Relaxed structures: Pm-3m LaMg(100) on Pm-3m RbCaF3(100)

5 cells of LaMg(100) on 4 of RbCaF3(100), with [02-1] along [010]; the film is strained by +0.1% and +0.1% in the plane and −0.2% along its normal. The learned potential PET-MAD placed the film on the substrate, for up to three pairs of terminations. DFT then relaxed up to 6 Å on each side of the interface, with the rest of the substrate held and the rest of the film rigid, and the same atoms of each slab alone.

The interface (20 Ca, 60 F, 15 La, 15 Mg and 20 Rb atoms), relaxed in r2SCAN+rVV10:
130
Lattice="8.8753 0 0 0 8.8753 0 0 0 46.08" pbc="T T F"
F 2.217 2.223 7.037
F 6.655 2.223 7.037
F 2.217 6.66 7.037
F 6.655 6.66 7.037
Rb 4.436 4.436 7.256
Rb 8.874 4.436 7.256
Rb 4.436 8.874 7.256
Rb 8.874 8.874 7.256
Ca 2.214 2.217 9.239
Ca 6.651 2.217 9.239
Ca 2.214 6.655 9.239
Ca 6.651 6.655 9.239
F 2.213 0 9.276
F 6.651 0 9.276
F 4.434 2.214 9.273
F 8.871 2.214 9.273
F 2.213 4.437 9.276
F 6.651 4.437 9.276
F 4.434 6.652 9.273
F 8.871 6.652 9.273
F 2.22 2.222 11.471
F 6.657 2.222 11.471
Rb 4.432 4.434 11.503
Rb 8.869 4.434 11.503
F 2.22 6.659 11.471
F 6.657 6.659 11.471
Rb 4.432 8.871 11.503
Rb 8.869 8.871 11.503
F 2.219 0 13.687
F 6.657 0 13.687
F 0 2.219 13.687
Ca 2.219 2.219 13.687
F 4.438 2.219 13.687
Ca 6.657 2.219 13.687
F 2.219 4.438 13.687
F 6.657 4.438 13.687
F 0 6.657 13.687
Ca 2.219 6.657 13.687
F 4.438 6.657 13.687
Ca 6.657 6.657 13.687
Rb 0 0 15.906
Rb 4.438 0 15.906
F 2.219 2.219 15.906
F 6.657 2.219 15.906
Rb 0 4.438 15.906
Rb 4.438 4.438 15.906
F 2.219 6.657 15.906
F 6.657 6.657 15.906
F 2.219 0 18.125
F 6.657 0 18.125
F 0 2.219 18.125
Ca 2.219 2.219 18.125
F 4.438 2.219 18.125
Ca 6.657 2.219 18.125
F 2.219 4.438 18.125
F 6.657 4.438 18.125
F 0 6.657 18.125
Ca 2.219 6.657 18.125
F 4.438 6.657 18.125
Ca 6.657 6.657 18.125
Rb 0 0 20.344
Rb 4.438 0 20.344
F 2.219 2.219 20.344
F 6.657 2.219 20.344
Rb 0 4.438 20.344
Rb 4.438 4.438 20.344
F 2.219 6.657 20.344
F 6.657 6.657 20.344
F 2.219 0 22.562
F 6.657 0 22.562
F 0 2.219 22.562
Ca 2.219 2.219 22.562
F 4.438 2.219 22.562
Ca 6.657 2.219 22.562
F 2.219 4.438 22.562
F 6.657 4.438 22.562
F 0 6.657 22.562
Ca 2.219 6.657 22.562
F 4.438 6.657 22.562
Ca 6.657 6.657 22.562
Rb 0.001 4.435 24.655
Rb 4.437 8.874 24.687
F 6.626 1.927 24.768
F 2.507 2.194 24.768
Rb 4.437 4.436 24.758
F 6.368 6.685 24.767
F 2.247 6.936 24.769
Rb 8.872 8.872 24.759
F 0.169 2.479 26.676
F 6.924 4.262 26.678
F 1.938 4.603 26.698
F 8.703 6.389 26.681
Ca 6.896 2.033 26.962
Ca 2.397 2.455 26.962
Ca 6.474 6.41 26.96
Ca 1.976 6.834 26.962
F 1.99 0.219 27.173
F 4.659 2.439 27.175
F 4.211 6.418 27.172
F 6.873 8.646 27.179
La 0.002 4.433 28.844
La 1.697 0.556 29.763
La 5 2.718 29.767
La 3.874 6.132 29.761
La 7.149 8.298 29.775
Mg 8.007 2.171 31.321
Mg 2.26 3.562 31.322
Mg 6.616 5.29 31.323
Mg 0.865 6.691 31.322
Mg 4.426 8.871 31.572
La 1.702 0.777 33.309
La 5.219 2.724 33.308
La 3.665 6.141 33.294
La 7.164 8.088 33.301
La 0.001 4.43 33.544
Mg 7.986 1.768 35.362
Mg 2.661 3.543 35.362
Mg 6.211 5.318 35.362
Mg 0.886 7.093 35.362
Mg 4.436 8.868 35.362
La 1.773 0.878 37.342
La 5.323 2.653 37.342
La 8.874 4.428 37.342
La 3.548 6.203 37.342
La 7.098 7.979 37.342
Mg 7.991 1.763 39.31
Mg 2.666 3.538 39.31
Mg 6.216 5.314 39.31
Mg 0.89 7.089 39.31
Mg 4.441 8.864 39.31

The strained slab of Pm-3m LaMg(100) alone (15 La and 15 Mg atoms), relaxed in r2SCAN+rVV10:
30
Lattice="8.8753 0 0 0 8.8753 0 0 0 23.04" pbc="T T F"
La 1.766 0.879 6.71
La 5.319 2.655 6.712
La 8.867 4.431 6.716
La 3.54 6.204 6.715
La 7.091 7.978 6.713
Mg 7.98 1.763 8.548
Mg 2.655 3.538 8.548
Mg 4.429 8.867 8.548
Mg 6.203 5.317 8.551
Mg 0.878 7.094 8.55
La 1.768 0.878 10.445
La 5.318 2.653 10.443
La 8.868 4.428 10.441
La 3.541 6.203 10.442
La 7.091 7.978 10.443
Mg 7.979 1.767 12.418
Mg 2.654 3.542 12.418
Mg 6.204 5.317 12.418
Mg 0.879 7.092 12.418
Mg 4.429 8.867 12.418
La 1.766 0.877 14.399
La 5.316 2.652 14.399
La 8.867 4.427 14.399
La 3.542 6.202 14.399
La 7.092 7.977 14.399
Mg 7.984 1.762 16.366
Mg 2.659 3.537 16.366
Mg 6.209 5.312 16.366
Mg 0.884 7.088 16.366
Mg 4.434 8.863 16.366

The interface (20 Ca, 60 F, 15 La, 15 Mg and 20 Rb atoms), relaxed in r2SCAN+rVV10:
130
Lattice="8.8753 0 0 0 8.8753 0 0 0 46.08" pbc="T T F"
F 2.211 0 6.838
F 6.649 0 6.838
Ca 2.216 2.218 6.848
F 4.434 2.216 6.843
Ca 6.653 2.218 6.848
F 8.872 2.216 6.843
F 2.211 4.437 6.838
F 6.649 4.437 6.838
Ca 2.216 6.655 6.848
F 4.434 6.654 6.843
Ca 6.653 6.655 6.848
F 8.872 6.654 6.843
Rb 4.434 0 8.985
Rb 8.872 0 8.985
F 2.22 2.219 9.006
F 6.658 2.219 9.006
Rb 4.434 4.438 8.985
Rb 8.872 4.438 8.985
F 2.22 6.656 9.006
F 6.658 6.656 9.006
F 2.219 0 11.228
F 6.657 0 11.228
F 0 2.219 11.228
Ca 2.219 2.219 11.228
F 4.438 2.219 11.228
Ca 6.657 2.219 11.228
F 2.219 4.438 11.228
F 6.657 4.438 11.228
F 0 6.657 11.228
Ca 2.219 6.657 11.228
F 4.438 6.657 11.228
Ca 6.657 6.657 11.228
Rb 0 0 13.447
Rb 4.438 0 13.447
F 2.219 2.219 13.447
F 6.657 2.219 13.447
Rb 0 4.438 13.447
Rb 4.438 4.438 13.447
F 2.219 6.657 13.447
F 6.657 6.657 13.447
F 2.219 0 15.666
F 6.657 0 15.666
F 0 2.219 15.666
Ca 2.219 2.219 15.666
F 4.438 2.219 15.666
Ca 6.657 2.219 15.666
F 2.219 4.438 15.666
F 6.657 4.438 15.666
F 0 6.657 15.666
Ca 2.219 6.657 15.666
F 4.438 6.657 15.666
Ca 6.657 6.657 15.666
Rb 0 0 17.885
Rb 4.438 0 17.885
F 2.219 2.219 17.885
F 6.657 2.219 17.885
Rb 0 4.438 17.885
Rb 4.438 4.438 17.885
F 2.219 6.657 17.885
F 6.657 6.657 17.885
F 2.219 0 20.103
F 6.657 0 20.103
F 0 2.219 20.103
Ca 2.219 2.219 20.103
F 4.438 2.219 20.103
Ca 6.657 2.219 20.103
F 2.219 4.438 20.103
F 6.657 4.438 20.103
F 0 6.657 20.103
Ca 2.219 6.657 20.103
F 4.438 6.657 20.103
Ca 6.657 6.657 20.103
Rb 8.874 0.002 22.264
F 2.131 2.23 22.326
F 6.674 2.31 22.329
Rb 0 4.437 22.28
Rb 4.443 4.44 22.264
F 2.207 6.57 22.328
F 6.742 6.636 22.33
Rb 4.439 8.873 22.274
F 6.681 0.043 24.347
F 4.395 2.238 24.351
F 4.484 6.63 24.355
F 2.199 8.829 24.355
Ca 2.188 2.168 24.551
F 8.836 2.236 24.577
Ca 6.61 2.251 24.557
F 2.198 4.394 24.575
F 6.682 4.478 24.589
F 0.043 6.629 24.58
Ca 2.269 6.621 24.555
Ca 6.691 6.704 24.56
Rb 4.438 0.003 26.354
Rb 4.431 4.429 26.39
Rb 0.011 8.871 26.387
Rb 0.011 4.427 26.489
F 2.168 1.737 26.782
F 6.16 2.27 26.786
F 2.716 6.606 26.783
F 6.709 7.171 26.785
La 1.93 1.356 29.308
La 5.782 2.504 29.315
La 3.1 6.382 29.307
La 6.944 7.553 29.309
La 0.009 4.461 30.132
Mg 4.435 0.015 31.211
Mg 8.061 1.464 31.395
Mg 2.997 3.632 31.39
Mg 5.883 5.271 31.388
Mg 0.825 7.452 31.39
La 0.005 4.458 33.179
La 1.867 1.003 33.322
La 5.425 2.589 33.321
La 3.456 6.32 33.314
La 7.008 7.911 33.312
Mg 4.442 0.019 35.281
Mg 7.992 1.794 35.281
Mg 2.667 3.569 35.281
Mg 6.217 5.344 35.281
Mg 0.892 7.119 35.281
La 1.779 0.904 37.262
La 5.33 2.679 37.262
La 0.004 4.454 37.262
La 3.554 6.229 37.262
La 7.105 8.004 37.262
Mg 4.447 0.014 39.229
Mg 7.997 1.789 39.229
Mg 2.672 3.564 39.229
Mg 6.222 5.339 39.229
Mg 0.897 7.114 39.229

The interface (20 Ca, 60 F, 15 La, 15 Mg and 20 Rb atoms), relaxed in r2SCAN+rVV10:
130
Lattice="8.8753 0 0 0 8.8753 0 0 0 46.08" pbc="T T F"
F 2.211 0 7.01
F 6.649 0 7.01
Ca 2.216 2.218 7.02
F 4.434 2.216 7.015
Ca 6.653 2.218 7.02
F 8.872 2.216 7.015
F 2.211 4.437 7.01
F 6.649 4.437 7.01
Ca 2.216 6.655 7.02
F 4.434 6.654 7.015
Ca 6.653 6.655 7.02
F 8.872 6.654 7.015
Rb 4.434 0 9.158
Rb 8.872 0 9.158
F 2.22 2.219 9.179
F 6.658 2.219 9.179
Rb 4.434 4.438 9.158
Rb 8.872 4.438 9.158
F 2.22 6.656 9.179
F 6.658 6.656 9.179
F 2.219 0 11.401
F 6.657 0 11.401
F 0 2.219 11.401
Ca 2.219 2.219 11.401
F 4.438 2.219 11.401
Ca 6.657 2.219 11.401
F 2.219 4.438 11.401
F 6.657 4.438 11.401
F 0 6.657 11.401
Ca 2.219 6.657 11.401
F 4.438 6.657 11.401
Ca 6.657 6.657 11.401
Rb 0 0 13.62
Rb 4.438 0 13.62
F 2.219 2.219 13.62
F 6.657 2.219 13.62
Rb 0 4.438 13.62
Rb 4.438 4.438 13.62
F 2.219 6.657 13.62
F 6.657 6.657 13.62
F 2.219 0 15.838
F 6.657 0 15.838
F 0 2.219 15.838
Ca 2.219 2.219 15.838
F 4.438 2.219 15.838
Ca 6.657 2.219 15.838
F 2.219 4.438 15.838
F 6.657 4.438 15.838
F 0 6.657 15.838
Ca 2.219 6.657 15.838
F 4.438 6.657 15.838
Ca 6.657 6.657 15.838
Rb 0 0 18.057
Rb 4.438 0 18.057
F 2.219 2.219 18.057
F 6.657 2.219 18.057
Rb 0 4.438 18.057
Rb 4.438 4.438 18.057
F 2.219 6.657 18.057
F 6.657 6.657 18.057
F 2.219 0 20.276
F 6.657 0 20.276
F 0 2.219 20.276
Ca 2.219 2.219 20.276
F 4.438 2.219 20.276
Ca 6.657 2.219 20.276
F 2.219 4.438 20.276
F 6.657 4.438 20.276
F 0 6.657 20.276
Ca 2.219 6.657 20.276
F 4.438 6.657 20.276
Ca 6.657 6.657 20.276
Rb 0 4.438 22.445
Rb 0.001 0.001 22.455
Rb 4.438 0.001 22.466
F 2.151 2.222 22.496
F 6.659 2.293 22.495
Rb 4.44 4.44 22.454
F 2.219 6.587 22.496
F 6.723 6.65 22.497
F 6.664 0.043 24.57
F 4.398 2.22 24.578
F 4.479 6.657 24.583
F 2.213 8.835 24.576
Ca 2.189 2.173 24.715
F 8.837 2.233 24.714
Ca 6.611 2.251 24.713
F 2.212 4.399 24.72
F 6.664 4.479 24.724
F 0.04 6.645 24.715
Ca 2.266 6.626 24.714
Ca 6.688 6.705 24.717
Rb 0.002 4.439 26.609
Rb 0.004 0.002 26.651
Rb 4.438 0.001 26.689
Rb 4.436 4.435 26.668
F 2.108 1.85 26.956
F 6.291 2.325 26.952
F 2.584 6.548 26.955
F 6.772 7.04 26.957
Mg 1.956 1.702 28.978
Mg 6.156 2.466 28.973
Mg 2.726 6.407 28.975
Mg 6.922 7.189 28.98
Mg 8.872 4.44 29.931
La 4.436 0.004 31.165
La 8.134 1.485 31.386
La 2.95 3.696 31.387
La 5.917 5.181 31.378
La 0.743 7.391 31.388
Mg 8.871 4.441 33.195
Mg 1.932 0.962 33.37
Mg 5.395 2.511 33.369
Mg 3.481 6.373 33.371
Mg 6.941 7.918 33.368
La 4.436 0.005 35.32
La 7.986 1.78 35.32
La 2.661 3.555 35.32
La 6.211 5.33 35.32
La 0.886 7.105 35.32
Mg 1.778 0.892 37.281
Mg 5.328 2.667 37.281
Mg 0.003 4.442 37.281
Mg 3.553 6.217 37.281
Mg 7.103 7.992 37.281
La 4.44 0.001 39.121
La 7.99 1.776 39.121
La 2.665 3.551 39.121
La 6.215 5.326 39.121
La 0.89 7.101 39.121

The strained slab of Pm-3m LaMg(100) alone (15 La and 15 Mg atoms), relaxed in r2SCAN+rVV10:
30
Lattice="8.8753 0 0 0 8.8753 0 0 0 23.04" pbc="T T F"
Mg 1.77 0.896 6.575
Mg 5.321 2.671 6.575
Mg 8.871 4.446 6.575
Mg 3.546 6.221 6.575
Mg 7.096 7.996 6.575
La 4.433 0.008 8.62
La 7.983 1.783 8.62
La 2.658 3.558 8.62
La 6.208 5.333 8.62
La 0.883 7.108 8.62
Mg 1.77 0.895 10.623
Mg 5.32 2.67 10.623
Mg 8.87 4.445 10.623
Mg 3.545 6.22 10.623
Mg 7.095 7.995 10.623
La 4.432 0.007 12.576
La 7.982 1.783 12.576
La 2.657 3.558 12.576
La 6.207 5.333 12.576
La 0.882 7.108 12.576
Mg 1.774 0.895 14.538
Mg 5.324 2.67 14.538
Mg 8.874 4.445 14.538
Mg 3.549 6.22 14.538
Mg 7.099 7.995 14.538
La 4.436 0.004 16.377
La 7.986 1.779 16.377
La 2.66 3.554 16.377
La 6.211 5.329 16.377
La 0.885 7.104 16.377
